Relaxed structures: Pnma YScO3(110) on R3m Sb2TeSe2(0001)

2 cells of YScO3(110) on 7 of Sb2TeSe2(0001), with [1-11] along [41-50]; the film is strained by +0.5% and −3.2% in the plane and +0.9% along its normal. The learned potential PET-MAD placed the film on the substrate, for up to three pairs of terminations. DFT then relaxed up to 6 Å on each side of the interface, with the rest of the substrate held and the rest of the film rigid, and the same atoms of each slab alone.

The strained slab of Pnma YScO3(110) alone (96 O, 32 Sc and 32 Y atoms), relaxed in r2SCAN+rVV10:
160
Lattice="-2.0567 10.6871 0 -8.227 -7.1247 0 0 0 32" pbc="T T F"
O -7.267 2.918 6.844
Y -7.799 5.019 6.79
O -3.154 6.481 6.846
Y -3.689 8.581 6.787
O -6.089 6.232 6.914
O -1.978 9.791 6.915
O -6.639 -3.637 7.27
O -2.526 -0.074 7.27
Sc -4.922 -2.86 7.916
Sc -0.808 0.701 7.916
Sc -5.787 2.373 7.984
Sc -1.673 5.936 7.985
O -8.988 4.588 8.543
O -4.874 8.152 8.543
O -5.325 -1.065 8.687
Y -8.865 2.26 8.678
O -1.212 2.496 8.687
Y -4.751 5.824 8.677
O -8.271 -1.567 9.133
O -4.159 1.995 9.133
O -6.064 4.024 9.134
O -1.95 7.585 9.138
O -6.901 1.317 9.165
O -2.787 4.879 9.165
Y -7.611 -3.672 9.294
Y -3.497 -0.109 9.294
O -5.062 -3.986 9.584
O -0.949 -0.424 9.584
Sc -6.747 -0.559 10.08
Sc -2.633 3.003 10.08
Sc -7.711 4.813 10.252
Sc -3.597 8.375 10.252
O -8.341 2.957 10.79
O -4.228 6.52 10.79
O -7.311 -5.037 11.106
O -3.198 -1.474 11.106
Y -5.821 2.471 11.063
Y -1.707 6.033 11.063
O -6.554 -2.272 11.311
O -2.441 1.29 11.311
O -5.306 0.348 11.377
O -1.193 3.91 11.377
O -8.122 0.033 11.598
O -4.009 3.595 11.598
Y -4.549 -3.126 11.653
Y -0.436 0.436 11.654
O -6.546 5.041 11.908
O -2.433 8.604 11.909
Sc -7.674 -3.544 12.498
Sc -3.561 0.018 12.498
Sc -8.703 1.798 12.499
Sc -4.59 5.36 12.499
O -6.747 2.123 13.097
O -2.633 5.685 13.097
Y -6.694 -0.378 13.378
Y -2.581 3.184 13.378
O -9.306 3.57 13.402
O -5.193 7.133 13.402
O -5.96 -3.924 13.627
O -1.847 -0.362 13.627
O -4.683 -1.244 13.701
O -0.57 2.319 13.701
O -8.033 -2.057 13.932
O -3.919 1.505 13.932
Y -7.447 4.65 13.952
Y -3.333 8.213 13.952
O -9.103 0.688 14.24
O -4.99 4.251 14.24
Sc -4.556 -2.99 14.834
Sc -0.443 0.573 14.834
Sc -5.584 2.354 14.833
Sc -1.471 5.916 14.833
O -6.178 0.457 15.428
O -2.064 4.019 15.428
Y -7.837 -3.504 15.716
Y -3.724 0.058 15.716
O -7.249 3.201 15.738
O -3.136 6.763 15.738
O -7.266 -5.617 16.043
O -3.153 -2.055 16.043
O -6.482 5.953 15.968
O -2.369 9.516 15.968
O -5.976 -2.428 16.271
O -1.863 1.135 16.271
Y -8.587 1.522 16.29
Y -4.473 5.085 16.29
O -8.536 -0.981 16.573
O -4.422 2.582 16.573
Sc -6.58 -0.655 17.17
Sc -2.466 2.908 17.17
Sc -7.607 4.69 17.17
Sc -3.494 8.253 17.17
O -8.736 -3.892 17.768
O -4.623 -0.33 17.768
Y -4.571 -2.83 18.049
Y -0.457 0.732 18.049
O -7.182 1.118 18.073
O -3.069 4.68 18.073
O -5.893 4.311 18.299
O -1.78 7.873 18.299
O -8.73 3.429 18.373
O -4.616 6.991 18.373
O -5.909 -4.509 18.604
O -1.796 -0.947 18.604
Y -5.323 2.198 18.624
Y -1.209 5.76 18.624
O -6.98 -1.764 18.912
O -2.866 1.798 18.912
Sc -7.574 -3.661 19.505
Sc -3.46 -0.099 19.505
Sc -8.603 1.683 19.506
Sc -4.489 5.245 19.506
O -8.166 -5.556 20.09
O -4.053 -1.994 20.09
O -5.125 0.732 20.402
O -1.012 4.294 20.402
Y -7.742 4.713 20.357
Y -3.628 8.276 20.357
O -8.526 -0.089 20.62
O -4.413 3.473 20.62
O -7.185 2.612 20.686
O -3.071 6.175 20.686
Y -6.503 -0.894 20.938
O -10.028 2.258 20.896
Y -2.39 2.669 20.938
O -5.915 5.82 20.896
O -6.382 -3.462 21.215
O -2.269 0.1 21.215
Sc -4.455 -3.106 21.749
Sc -0.342 0.456 21.749
Sc -5.52 2.179 21.919
Sc -1.406 5.741 21.919
O -8.666 4.323 22.417
O -4.552 7.885 22.417
Y -8.722 1.764 22.709
Y -4.608 5.326 22.709
O -7.806 -1.794 22.845
O -3.692 1.768 22.845
O -5.001 -1.349 22.856
O -6.734 0.822 22.87
O -0.887 2.213 22.856
O -2.621 4.384 22.87
Y -7.148 -3.876 23.335
Y -3.034 -0.313 23.335
O -5.82 3.656 23.309
O -1.706 7.218 23.309
O -6.917 6.357 23.463
O -2.804 9.92 23.463
Sc -6.592 -0.847 24.025
Sc -2.479 2.716 24.025
Sc -7.54 4.303 24.089
Sc -3.426 7.865 24.089
O -8.555 2.712 24.735
O -4.441 6.275 24.735
O -6.936 -5.275 25.081
O -6.266 -2.401 25.149
O -2.822 -1.713 25.081
O -2.152 1.161 25.149
Y -4.265 -3.239 25.223
Y -0.151 0.323 25.223

The interface (96 O, 42 Sb, 32 Sc, 42 Se, 21 Te and 32 Y atoms), relaxed in r2SCAN+rVV10:
265
Lattice="-2.0567 10.6871 0 -8.227 -7.1247 0 0 0 61.44" pbc="T T F"
Se -8.222 -4.75 6.786
Se -6.165 -1.188 6.786
Se -2.052 -1.188 6.786
Se -8.222 2.375 6.786
Se -4.108 2.375 6.786
Se -6.165 5.937 6.786
Se -2.052 5.937 6.786
Sb -6.168 -3.563 8.281
Sb -8.225 0 8.281
Sb -4.111 0 8.281
Sb -10.281 3.562 8.281
Sb -6.168 3.562 8.281
Sb -2.054 3.562 8.281
Sb -4.111 7.124 8.281
Se -8.221 -2.372 10.112
Se -4.108 -2.373 10.112
Se -6.165 1.19 10.112
Se -2.051 1.19 10.112
Se -8.221 4.752 10.112
Se -4.108 4.752 10.112
Se -2.051 8.315 10.112
Sb -8.227 -4.75 11.961
Sb -6.17 -1.188 11.961
Sb -2.057 -1.188 11.961
Sb -8.227 2.375 11.961
Sb -4.114 2.375 11.961
Sb -6.17 5.937 11.961
Sb -2.057 5.937 11.961
Te -6.17 -3.562 13.73
Te -8.227 0 13.73
Te -4.114 0 13.73
Te 0 0 13.73
Te -6.17 3.562 13.73
Te -2.057 3.562 13.73
Te -4.114 7.125 13.73
Se -8.227 -2.375 16.719
Se -4.114 -2.375 16.719
Se -6.17 1.187 16.719
Se -2.057 1.188 16.719
Se -8.227 4.75 16.719
Se -4.114 4.75 16.719
Se -2.057 8.312 16.719
Sb -8.227 -4.75 18.225
Sb -6.17 -1.188 18.225
Sb -2.057 -1.188 18.225
Sb -8.227 2.375 18.225
Sb -4.114 2.375 18.225
Sb -6.17 5.937 18.225
Sb -2.057 5.937 18.225
Se -6.17 -3.562 20.032
Se -8.227 0 20.032
Se -4.114 0 20.032
Se 0 0 20.032
Se -6.17 3.562 20.032
Se -2.057 3.562 20.032
Se -4.114 7.125 20.032
Sb -8.227 -2.375 21.88
Sb -4.114 -2.375 21.88
Sb -6.17 1.187 21.88
Sb -2.057 1.188 21.88
Sb -8.227 4.75 21.88
Sb -4.114 4.75 21.88
Sb -2.057 8.312 21.88
Te -8.227 -4.75 23.649
Te -6.17 -1.188 23.649
Te -2.057 -1.188 23.649
Te -8.227 2.375 23.649
Te -4.114 2.375 23.649
Te -6.17 5.937 23.649
Te -2.057 5.937 23.649
Se -6.17 -3.562 26.638
Se -8.227 0 26.638
Se -4.114 0 26.638
Se 0 0 26.638
Se -6.17 3.562 26.638
Se -2.057 3.562 26.638
Se -4.114 7.125 26.638
Sb -8.227 -2.375 28.144
Sb -4.114 -2.375 28.144
Sb -6.17 1.187 28.144
Sb -2.057 1.188 28.144
Sb -8.227 4.75 28.144
Sb -4.114 4.75 28.144
Sb -2.057 8.312 28.144
Se -2.023 -1.175 29.92
Se -8.218 2.361 29.934
Se -8.216 -4.746 30.013
Se -6.145 -1.197 30.025
Se -4.146 2.341 29.982
Se -2.106 5.933 29.995
Se -6.169 5.973 29.984
Sb -8.284 0.019 31.724
Sb -4.112 -0.016 31.714
Sb -6.133 3.634 31.715
Sb -6.204 -3.622 31.895
Sb -0.033 -0.01 31.923
Sb -1.989 3.528 31.859
Sb -4.114 7.103 31.863
Te -6.153 1.212 33.357
Te -8.232 -2.329 33.574
Te -4.133 4.76 33.569
Te -2.043 8.29 33.639
Te -4.15 -2.376 33.66
Te -2.025 1.174 33.672
Te -8.216 4.692 33.653
O -7.476 -0.758 35.78
O -3.42 2.801 35.757
Y -5.734 0.262 36.337
O -6.499 2.316 36.333
Y -1.646 3.79 36.312
O -2.357 5.849 36.29
O -7.61 -3.948 36.462
O -3.48 -0.355 36.48
Sc -8.906 -0.455 37.034
Sc -4.813 3.118 37.049
Sc -7.887 -5.747 37.141
Sc -3.772 -2.175 37.12
O -9.988 2.962 37.519
O -5.867 6.531 37.519
O -5.434 -1.455 37.937
O -1.334 2.107 37.933
Y -3.707 6.217 38.034
Y -7.829 2.659 38.053
O -8.8 -2.129 38.247
O -7.463 0.489 38.346
O -4.69 1.447 38.268
O -3.346 4.056 38.333
Y -6.854 -3.07 38.38
Y -2.745 0.495 38.406
O -1.965 7.388 38.549
O -6.574 -5.465 38.645
O -2.458 -1.903 38.641
O -6.082 3.833 38.569
Sc -6.638 5.626 39.267
Sc -2.531 9.179 39.265
Sc -5.75 0.084 39.444
Sc -1.632 3.65 39.438
O -8.879 2.342 40.045
O -4.756 5.914 40.036
O -5.259 -3.347 40.185
O -1.143 0.21 40.188
Y -8.866 -0.215 40.283
Y -4.751 3.342 40.285
O -8.072 -3.819 40.463
O -3.959 -0.257 40.468
O -6.845 -1.078 40.678
O -2.728 2.48 40.669
Y -7.46 -5.926 40.816
Y -3.346 -2.366 40.811
O -6.05 1.626 40.809
O -1.936 5.188 40.806
O -7.092 4.411 41.086
O -2.976 7.971 41.083
Sc -6.667 -2.849 41.709
Sc -2.553 0.713 41.709
Sc -7.694 2.495 41.709
Sc -3.58 6.057 41.709
O -8.295 0.605 42.307
O -4.181 4.167 42.307
Y -5.827 0.196 42.589
O -9.362 3.345 42.612
Y -1.714 3.758 42.589
O -5.248 6.907 42.612
O -6.536 -4.6 42.838
O -2.422 -1.038 42.838
O -5.258 -1.919 42.912
O -1.144 1.644 42.912
O -8.088 -2.282 43.143
O -3.974 1.281 43.143
Y -6.583 5.221 43.163
Y -2.47 8.783 43.163
O -6.538 2.732 43.451
O -2.425 6.295 43.451
Sc -7.661 -5.856 44.045
Sc -3.548 -2.294 44.045
Sc -8.689 -0.513 44.044
Sc -4.576 3.049 44.044
O -6.727 -0.197 44.639
O -2.614 3.366 44.639
Y -6.683 -2.682 44.927
Y -2.57 0.88 44.927
O -9.29 1.256 44.949
O -5.177 4.818 44.949
O -8.011 4.452 45.179
O -3.897 8.015 45.179
O -4.673 -3.549 45.253
O -0.56 0.013 45.253
O -8.014 -4.37 45.481
O -3.901 -0.808 45.481
Y -7.438 2.34 45.5
Y -3.324 5.902 45.5
O -9.081 -1.63 45.783
O -4.967 1.932 45.783
Sc -5.57 0.043 46.381
Sc -1.456 3.605 46.381
Sc -6.6 5.386 46.38
Sc -2.486 8.948 46.38
O -6.171 -1.848 46.979
O -2.058 1.714 46.979
Y -7.817 -5.819 47.26
Y -3.703 -2.256 47.26
O -7.238 0.892 47.284
O -3.125 4.455 47.284
O -6.469 3.635 47.509
O -2.355 7.197 47.509
O -9.304 2.754 47.584
O -5.191 6.316 47.584
O -5.964 -4.734 47.815
O -1.85 -1.172 47.815
Y -8.573 -0.794 47.835
Y -4.459 2.768 47.835
O -8.528 -3.282 48.123
O -4.415 0.28 48.123
Sc -6.566 -2.965 48.715
Sc -2.452 0.597 48.715
Sc -7.594 2.379 48.717
Sc -3.481 5.941 48.717
O -4.577 -2.649 49.333
O -0.464 0.914 49.333
O -7.188 -1.209 49.611
O -3.074 2.353 49.611
Y -6.632 5.594 49.598
Y -2.519 9.157 49.598
O -5.864 1.956 49.738
O -1.75 5.518 49.738
O -8.75 1.129 49.961
O -4.637 4.691 49.961
Y -5.314 -0.16 50.151
Y -1.2 3.402 50.151
O -7.883 3.851 50.252
O -3.769 7.413 50.252
O -6.894 -4.095 50.387
O -2.781 -0.533 50.387
Sc -8.67 -0.695 50.975
Sc -4.556 2.867 50.975
Sc -7.448 -5.919 51.137
Sc -3.335 -2.357 51.137
O -6.053 6.409 51.746
O -1.939 9.971 51.746
O -5.024 -1.549 51.876
O -0.91 2.013 51.876
O -8.525 -2.433 52.099
O -4.411 1.129 52.099
Y -7.859 2.211 52.051
Y -3.746 5.774 52.051
O -7.19 0.17 52.173
O -3.077 3.732 52.173
Y -6.447 -3.094 52.397
Y -2.333 0.468 52.397
O -6.043 3.354 52.467
O -1.93 6.916 52.467
O -6.451 -5.285 52.921
O -2.337 -1.723 52.921
Sc -6.544 5.127 53.195
Sc -2.43 8.69 53.195
Sc -5.567 -0.168 53.417
Sc -1.453 3.394 53.417
O -8.889 1.577 53.994
O -4.776 5.139 53.994
O -6.601 -1.73 54.139
Y -8.538 -0.74 54.105
O -2.488 1.833 54.139
Y -4.424 2.822 54.105
O -5.665 1.268 54.682
O -1.552 4.831 54.682

The strained slab of Pnma YScO3(110) alone (96 O, 32 Sc and 32 Y atoms), relaxed in r2SCAN+rVV10:
160
Lattice="-2.0567 10.6871 0 -8.227 -7.1247 0 0 0 32" pbc="T T F"
O -7.484 -0.797 6.558
O -3.373 2.768 6.555
Y -5.77 0.228 7.101
O -6.487 2.276 7.08
Y -1.659 3.791 7.101
O -2.372 5.84 7.08
O -7.649 -4.008 7.232
O -3.534 -0.444 7.233
Sc -8.906 -0.476 7.799
Sc -4.793 3.087 7.798
Sc -7.914 -5.76 8.015
Sc -3.799 -2.196 8.015
O -9.977 2.944 8.297
O -5.865 6.508 8.297
O -5.474 -1.46 8.757
O -1.362 2.102 8.757
Y -7.811 2.631 8.823
Y -3.698 6.194 8.823
O -8.81 -2.14 9.04
O -4.698 1.423 9.04
O -7.466 0.477 9.122
O -3.351 4.039 9.121
Y -6.879 -3.082 9.172
Y -2.767 0.481 9.176
O -6.082 3.823 9.335
O -1.969 7.384 9.336
O -6.581 -5.457 9.469
O -2.467 -1.895 9.47
Sc -6.638 5.612 10.066
Sc -2.524 9.174 10.066
Sc -5.76 0.083 10.236
Sc -1.645 3.645 10.236
O -8.872 2.337 10.828
O -4.759 5.899 10.828
O -5.258 -3.347 10.967
O -1.144 0.215 10.967
Y -8.869 -0.221 11.069
Y -4.756 3.342 11.068
O -8.078 -3.817 11.259
O -3.965 -0.254 11.259
O -6.849 -1.079 11.476
O -2.736 2.483 11.474
Y -7.466 -5.925 11.622
Y -3.353 -2.362 11.623
O -6.055 1.627 11.598
O -1.942 5.189 11.597
O -7.092 4.409 11.876
O -2.978 7.971 11.876
Sc -6.67 -2.852 12.501
Sc -2.556 0.711 12.501
Sc -7.697 2.492 12.501
Sc -3.583 6.055 12.501
O -8.298 0.602 13.099
O -4.184 4.164 13.099
Y -5.83 0.193 13.38
O -9.365 3.342 13.404
Y -1.717 3.756 13.38
O -5.251 6.904 13.404
O -6.539 -4.603 13.629
O -2.425 -1.04 13.629
O -5.261 -1.921 13.704
O -1.147 1.641 13.704
O -8.091 -2.284 13.935
O -3.977 1.278 13.935
Y -6.586 5.218 13.955
Y -2.473 8.781 13.955
O -6.542 2.73 14.243
O -2.428 6.292 14.243
Sc -7.664 -5.859 14.837
Sc -3.551 -2.296 14.837
Sc -8.692 -0.516 14.835
Sc -4.579 3.047 14.835
O -6.731 -0.199 15.431
O -2.617 3.363 15.431
Y -6.686 -2.685 15.719
Y -2.573 0.878 15.719
O -9.293 1.253 15.741
O -5.18 4.816 15.741
O -4.676 -3.552 16.045
O -0.563 0.01 16.045
O -8.014 4.45 15.971
O -3.9 8.012 15.971
O -8.018 -4.373 16.273
O -3.904 -0.81 16.273
Y -7.441 2.338 16.292
Y -3.327 5.9 16.292
O -9.084 -1.633 16.575
O -4.971 1.93 16.575
Sc -5.573 0.04 17.173
Sc -1.459 3.603 17.173
Sc -6.603 5.383 17.172
Sc -2.489 8.946 17.172
O -6.174 -1.85 17.771
O -2.061 1.712 17.771
Y -7.82 -5.821 18.052
Y -3.707 -2.259 18.052
O -7.241 0.89 18.076
O -3.128 4.452 18.076
O -6.472 3.632 18.301
O -2.358 7.194 18.301
O -9.307 2.751 18.375
O -5.194 6.314 18.375
O -5.967 -4.737 18.606
O -1.853 -1.174 18.606
Y -8.576 -0.796 18.626
Y -4.462 2.766 18.626
O -8.531 -3.285 18.914
O -4.418 0.277 18.914
Sc -6.569 -2.968 19.507
Sc -2.455 0.595 19.507
Sc -7.597 2.376 19.508
Sc -3.484 5.939 19.508
O -4.58 -2.651 20.125
O -0.467 0.911 20.125
O -7.191 -1.211 20.403
O -3.077 2.351 20.403
Y -6.635 5.592 20.39
Y -2.522 9.154 20.39
O -5.867 1.953 20.53
O -1.753 5.516 20.53
O -8.753 1.126 20.753
O -4.64 4.689 20.753
Y -5.317 -0.163 20.943
Y -1.203 3.4 20.943
O -7.886 3.848 21.044
O -3.772 7.41 21.044
O -6.897 -4.098 21.179
O -2.784 -0.535 21.179
Sc -8.673 -0.698 21.767
Sc -4.559 2.864 21.767
Sc -7.452 -5.921 21.929
Sc -3.338 -2.359 21.929
O -6.056 6.406 22.538
O -1.942 9.969 22.538
O -5.027 -1.552 22.668
O -0.913 2.011 22.668
Y -7.862 2.209 22.843
Y -3.749 5.771 22.843
O -8.528 -2.436 22.89
O -4.414 1.127 22.89
O -7.194 0.168 22.965
O -3.08 3.73 22.965
Y -6.45 -3.096 23.188
Y -2.336 0.466 23.188
O -6.046 3.352 23.259
O -1.933 6.914 23.259
O -6.454 -5.288 23.713
O -2.341 -1.726 23.713
Sc -6.547 5.125 23.987
Sc -2.434 8.687 23.987
Sc -5.57 -0.17 24.209
Sc -1.456 3.392 24.209
O -8.893 1.575 24.786
O -4.779 5.137 24.786
O -6.604 -1.732 24.931
Y -8.541 -0.743 24.896
O -2.491 1.83 24.931
Y -4.427 2.82 24.896
O -5.668 1.266 25.474
O -1.555 4.828 25.474
